Relaxed surfaces of GdScO3 (Pnma)

Miller indices refer to the conventional cell with roughly a = 5.7 Å, b = 7.9 Å, c = 5.5 Å. A slab's termination, or an adsorbate's site, needn't be the most stable one. Unless it was free, the lattice is the bulk crystal's, which may come from another functional.

A (121) slab (16 Gd, 48 O and 16 Sc atoms), relaxed in r2SCAN:
80
Lattice="7.9417 0 0 -0.3816 11.2269 0 0 0 26.2028" pbc="T T F"
O 7.093 9.585 7.816
O 3.89 1.969 7.999
O 7.789 3.567 8.086
O 4.017 7.555 8.083
O 2.066 5.268 8.248
Gd 2.044 3.019 8.733
Sc -0.268 11.064 8.845
Sc 4.135 0.231 8.949
Gd 5.833 2.955 8.863
Sc 0.156 5.426 8.879
Sc 3.866 5.777 8.982
Gd 5.97 8.244 9.005
O 1.856 10.652 8.951
O 6.18 0.728 9.134
Gd 2.236 8.44 9.14
O 5.973 5.528 9.255
O 0.245 7.415 9.65
O 3.684 3.938 10.042
O 4.344 9.592 9.972
O 0.903 1.625 10.11
O 3.247 6.821 10.578
O 7.426 10.155 10.638
O 0.53 4.61 10.685
O 3.899 0.988 10.813
O 6.15 2.872 11.094
Gd 1.92 0.068 11.495
Gd 6.066 0.209 11.467
O 5.958 7.658 11.481
Sc -0.043 8.346 11.617
O 1.965 9.028 11.615
Sc 0.239 2.797 11.702
Gd 6.359 5.411 11.68
Sc 4.046 8.435 11.707
Sc 4.159 2.853 11.759
Gd 2.275 5.399 12.013
O 2.192 2.975 12.435
O 7.806 1.038 12.716
O 4.45 4.741 12.713
O 0.505 6.663 12.721
O 4.658 10.003 12.908
O 7.446 4.06 13.295
O 4.679 1.798 13.486
O 3.657 7.4 13.481
O -0.288 9.322 13.489
O 1.97 11.088 13.767
Gd 1.886 8.664 14.191
Sc 0.003 11.211 14.444
Sc 4.305 0.04 14.501
Sc 0.116 5.628 14.496
Gd 5.745 8.653 14.524
O 2.197 5.035 14.586
Sc 4.205 5.717 14.586
Gd 6.418 2.627 14.736
Gd 2.623 2.768 14.708
O 6.146 6.405 14.72
O 5.954 11.191 15.108
O 0.644 1.848 15.39
O 3.632 9.453 15.517
O 4.678 3.908 15.565
O 0.914 7.242 15.625
O 3.64 1.21 16.092
O 7.759 4.471 16.231
O 0.478 10.124 16.16
O 3.918 6.648 16.552
O 6.13 8.536 16.948
O 6.305 2.108 17.068
Gd 1.926 5.623 17.064
Gd 6.133 5.818 17.198
Sc 0.295 8.286 17.221
Sc 0.408 2.605 17.254
O 2.306 3.41 17.251
Sc 4.005 8.637 17.324
Gd 6.27 11.108 17.34
Sc 4.429 2.999 17.358
Gd 2.118 11.044 17.47
O 2.096 8.794 17.954
O 0.145 6.508 18.12
O 4.314 10.496 18.116
O 0.653 0.867 18.202
O 5.009 4.478 18.387

A (001) slab (16 Gd, 48 O and 16 Sc atoms), relaxed in r2SCAN:
80
Lattice="9.8065 0 0 3.066 9.3149 0 0 0 25.7152" pbc="T T F"
O 5.302 6.168 7.849
O 8.559 8.525 7.849
O 8.306 1.595 7.995
O 2.156 4.242 7.995
O 8.304 5.448 7.958
O 1.299 1.576 8.428
Gd 9.648 3.591 8.442
Gd 6.217 1.168 8.636
Gd 3.215 6.092 8.636
Sc 6.464 4.731 8.668
Sc 9.56 6.971 8.668
Sc 9.618 0.286 8.759
Sc 2.99 2.586 8.759
Gd 6.568 7.847 8.85
O 5.06 3.188 8.892
O 11.465 7.823 8.892
O 3.836 0.654 9.739
O 4.448 8.193 9.739
O 7.862 3.596 9.921
O 10.202 5.289 9.921
O 6.253 5.85 10.349
O 8.563 7.521 10.349
O 9.447 0.866 10.642
O 2.492 2.93 10.642
O 6.686 0.835 10.739
O 3.385 5.543 10.739
Gd 1.834 0.837 11.251
Gd 8.3 5.454 11.345
Sc 8.151 2.286 11.47
Sc 1.549 4.604 11.47
Sc 4.777 6.949 11.458
Sc 7.981 9.267 11.458
Gd 4.625 3.692 11.553
Gd 11.122 8.393 11.553
O 6.205 8.348 12.065
O 9.63 3.615 12.184
O 6.653 3.296 12.525
O 10.865 6.344 12.525
O 4.388 1.622 12.596
O 3.356 7.972 12.596
O 8.336 0.947 13.128
O 2.763 4.01 13.128
O 5.047 5.659 13.059
O 9.121 8.607 13.059
O 1.447 1.372 13.535
O 7.962 5.92 13.547
Gd 6.341 1.382 14.11
Gd 2.973 6.042 14.11
Sc 3.21 2.284 14.184
Sc 6.463 4.589 14.201
Sc 9.695 6.928 14.201
Sc 3.095 9.297 14.184
Gd 6.616 7.78 14.29
Gd 9.953 3.169 14.426
O 4.995 3.163 14.916
O 11.509 7.876 14.916
O 7.747 3.17 15.017
O 10.642 5.265 15.017
O 3.818 0.531 15.294
O 4.57 8.172 15.294
O 6.159 5.932 15.724
O 8.515 7.636 15.724
O 9.518 1.199 15.924
O 2.154 2.966 15.924
Gd 1.825 0.85 16.811
O 6.714 0.834 16.766
O 3.377 5.515 16.766
Sc 7.926 2.612 16.898
Sc 11.116 4.92 16.898
Gd 4.523 3.488 17.017
Sc 4.784 7.054 16.985
Gd 11.348 8.427 17.017
Sc 7.878 9.293 16.985
O 9.414 3.914 17.202
Gd 7.962 5.92 17.196
O 6.617 3.929 17.652
O 10.274 6.576 17.652
O 6.623 7.771 17.695
O 3.811 1.53 17.809
O 3.624 8.49 17.809

A (021) slab (16 Gd, 48 O and 16 Sc atoms), relaxed in r2SCAN:
80
Lattice="5.7489 0 0 0 13.5351 0 0 0 29.0661" pbc="T T F"
O 2.977 11.951 7.878
O 1.619 8.428 8.422
O 4.351 8.137 8.588
Gd 3.066 9.99 8.809
Sc 2.831 6.902 8.915
O 1.229 5.547 9.027
Gd 2.419 3.6 9.121
Sc 2.783 13.338 9.128
O 0.347 2.847 9.306
O 3.86 5.2 9.628
O 3.228 1.721 9.992
Gd 0.2 8.127 10.078
O 1.155 13.066 10.203
Sc 5.689 4.675 10.29
O 4.087 12.694 10.485
O 1.621 10.233 10.634
Gd 5.447 1.285 10.688
O 4.51 9.836 10.811
Sc 5.722 11.47 10.787
O 2.55 7.49 10.875
O 1.823 3.994 11.408
O 5.478 6.334 11.617
O 4.702 3.467 11.835
Gd 3.241 5.736 12.022
Sc 2.838 9.222 11.996
Sc 2.926 2.405 12.157
Gd 2.565 12.687 12.282
O 1.161 1.285 12.451
O 0.299 11.978 12.683
O 4.03 0.788 12.816
O 1.185 8.683 13.194
O 4.052 8.179 13.395
O 3.19 10.871 13.386
Gd 0.38 3.666 13.594
Sc 0.038 6.986 13.552
O 1.751 5.788 13.807
Sc 0.024 0.208 13.854
Gd 5.392 10.196 13.957
O 2.637 3.067 14.081
O 4.681 5.341 14.25
O 1.806 13.198 14.818
O 5.511 1.937 14.987
Gd 2.518 8.343 15.11
Sc 2.899 4.796 15.213
O 4.626 12.751 15.261
Gd 3.255 1.338 15.474
Sc 2.913 11.553 15.515
O 0.315 7.667 15.682
O 1.178 10.36 15.672
O 4.059 9.856 15.874
O 1.156 4.216 16.253
O 3.173 6.561 16.385
O 4.036 3.719 16.617
Gd 5.439 5.852 16.786
Sc 0.052 2.599 16.91
Gd 0.367 12.802 17.045
Sc 5.713 9.317 17.071
O 1.828 1.537 17.232
O 2.604 12.205 17.45
O 4.698 1.01 17.66
O 5.424 11.048 18.192
Sc 2.848 7.069 18.28
O 1.636 8.703 18.256
Gd 2.573 3.719 18.38
O 4.496 8.306 18.433
O 1.212 5.846 18.583
Sc 2.814 0.329 18.778
O 4.029 5.473 18.865
Gd 3.074 10.412 18.989
O 0.353 3.283 19.076
O 0.986 13.339 19.439
O 3.222 2.156 19.761
Gd 5.294 1.403 19.946
Sc 5.658 5.201 19.94
O 4.103 12.991 20.041
Sc 5.706 11.636 20.152
Gd 0.192 8.549 20.258
O 1.477 10.401 20.479
O 4.493 10.11 20.645
O 0.101 6.587 21.19
